Relaxed structures: CaZn7O8

The amount of S in CaZn7O8 was varied, by putting it in place of one O atom (site 1 of 4) in cells of 32 and 16 atoms. In each cell the atoms and the lattice relaxed.

CaZn7O8 (P3m1), relaxed in HSE06 (VASP):
{"group": "P3m1", "cell": {"a": 6.644, "c": 5.283}, "sites": [["Ca", "1a", 0, 0, 0.9967], ["O", "1a", 0, 0, 0.4252], ["O", "1b", "1/3", "2/3", 0.877], ["O", "3d", 0.0023, 0.5012, 0.3737], ["O", "3d", 0.3594, 0.1797, 0.8709], ["Zn", "1b", "1/3", "2/3", 0.4945], ["Zn", "3d", 0.3426, 0.1713, 0.4989], ["Zn", "3d", 0.5004, 0.0008, 0.9937]]}

S substituting for O (site 1 of 4) in CaZn7O8 (P3m1), 6.25% S, relaxed in HSE06 (VASP):
{"group": "P3m1", "cell": {"a": 6.76, "c": 10.557}, "sites": [["Ca", "1a", 0, 0, 0.4946], ["Ca", "1a", 0, 0, 0.9513], ["O", "1a", 0, 0, 0.7157], ["O", "1b", "1/3", "2/3", 0.4395], ["O", "1b", "1/3", "2/3", 0.9437], ["O", "3d", 0.0015, 0.5007, 0.1901], ["O", "3d", 0.0065, 0.5032, 0.6888], ["O", "3d", 0.3647, 0.1823, 0.4442], ["O", "3d", 0.3694, 0.1847, 0.9313], ["S", "1a", 0, 0, 0.2022], ["Zn", "1b", "1/3", "2/3", 0.2461], ["Zn", "1b", "1/3", "2/3", 0.7526], ["Zn", "3d", 0.0034, 0.5017, 0.4991], ["Zn", "3d", 0.352, 0.176, 0.7448], ["Zn", "3d", 0.3699, 0.185, 0.2563], ["Zn", "3d", 0.5022, 0.0043, 0.9986]]}

S substituting for O (site 1 of 4) in CaZn7O8 (P3m1), 6.25% S, relaxed in PBEsol (VASP):
{"group": "P3m1", "cell": {"a": 6.711, "c": 10.513}, "sites": [["Ca", "1a", 0, 0, 0.4956], ["Ca", "1a", 0, 0, 0.9508], ["O", "1a", 0, 0, 0.7159], ["O", "1b", "1/3", "2/3", 0.4391], ["O", "1b", "1/3", "2/3", 0.9443], ["O", "3d", 0.0024, 0.5012, 0.1897], ["O", "3d", 0.0075, 0.5037, 0.6887], ["O", "3d", 0.365, 0.1825, 0.4441], ["O", "3d", 0.3705, 0.1852, 0.9311], ["S", "1a", 0, 0, 0.2016], ["Zn", "1b", "1/3", "2/3", 0.246], ["Zn", "1b", "1/3", "2/3", 0.7536], ["Zn", "3d", 0.0044, 0.5022, 0.4991], ["Zn", "3d", 0.3523, 0.1762, 0.7446], ["Zn", "3d", 0.3698, 0.1849, 0.2564], ["Zn", "3d", 0.5019, 0.0037, 0.9989]]}

S substituting for O (site 1 of 4) in CaZn7O8 (P3m1), 6.25% S, relaxed in r2SCAN (VASP):
{"group": "P3m1", "cell": {"a": 6.729, "c": 10.521}, "sites": [["Ca", "1a", 0, 0, 0.4952], ["Ca", "1a", 0, 0, 0.9514], ["O", "1a", 0, 0, 0.7165], ["O", "1b", "1/3", "2/3", 0.4387], ["O", "1b", "1/3", "2/3", 0.9436], ["O", "3d", 0.002, 0.501, 0.1899], ["O", "3d", 0.0071, 0.5036, 0.6886], ["O", "3d", 0.3666, 0.1833, 0.4443], ["O", "3d", 0.3715, 0.1858, 0.9312], ["S", "1a", 0, 0, 0.203], ["Zn", "1b", "1/3", "2/3", 0.2453], ["Zn", "1b", "1/3", "2/3", 0.7523], ["Zn", "3d", 0.0047, 0.5024, 0.4989], ["Zn", "3d", 0.3525, 0.1762, 0.7448], ["Zn", "3d", 0.3705, 0.1852, 0.2567], ["Zn", "3d", 0.5017, 0.0033, 0.9987]]}

S substituting for O (site 1 of 4) in CaZn7O8 (P3m1), 12.5% S, relaxed in HSE06 (VASP):
{"group": "P3m1", "cell": {"a": 6.812, "c": 5.378}, "sites": [["Ca", "1a", 0, 0, 0.0854], ["O", "1b", "1/3", "2/3", 0.1151], ["O", "3d", 0.0043, 0.5021, 0.6202], ["O", "3d", 0.3718, 0.1859, 0.1246], ["S", "1a", 0, 0, 0.5972], ["Zn", "1b", "1/3", "2/3", 0.4959], ["Zn", "3d", 0.3752, 0.1876, 0.4926], ["Zn", "3d", 0.5006, 0.0012, 0.9964]]}

S substituting for O (site 1 of 4) in CaZn7O8 (P3m1), 12.5% S, relaxed in PBEsol (VASP):
{"group": "P3m1", "cell": {"a": 6.758, "c": 5.353}, "sites": [["Ca", "1a", 0, 0, 0.0873], ["O", "1b", "1/3", "2/3", 0.1146], ["O", "3d", 0.0058, 0.5029, 0.6206], ["O", "3d", 0.3726, 0.1863, 0.1245], ["S", "1a", 0, 0, 0.5991], ["Zn", "1b", "1/3", "2/3", 0.4945], ["Zn", "3d", 0.3752, 0.1876, 0.4925], ["Zn", "3d", 0.5001, 0.0002, 0.9956]]}

S substituting for O (site 1 of 4) in CaZn7O8 (P3m1), 12.5% S, relaxed in r2SCAN (VASP):
{"group": "P3m1", "cell": {"a": 6.78, "c": 5.357}, "sites": [["Ca", "1a", 0, 0, 0.914], ["O", "1b", "1/3", "2/3", 0.8853], ["O", "3d", 0.0054, 0.5027, 0.3798], ["O", "3d", 0.3738, 0.1869, 0.8751], ["S", "1a", 0, 0, 0.4026], ["Zn", "1b", "1/3", "2/3", 0.5049], ["Zn", "3d", 0.3758, 0.1879, 0.5069], ["Zn", "3d", 0.5002, 0.0004, 0.0043]]}
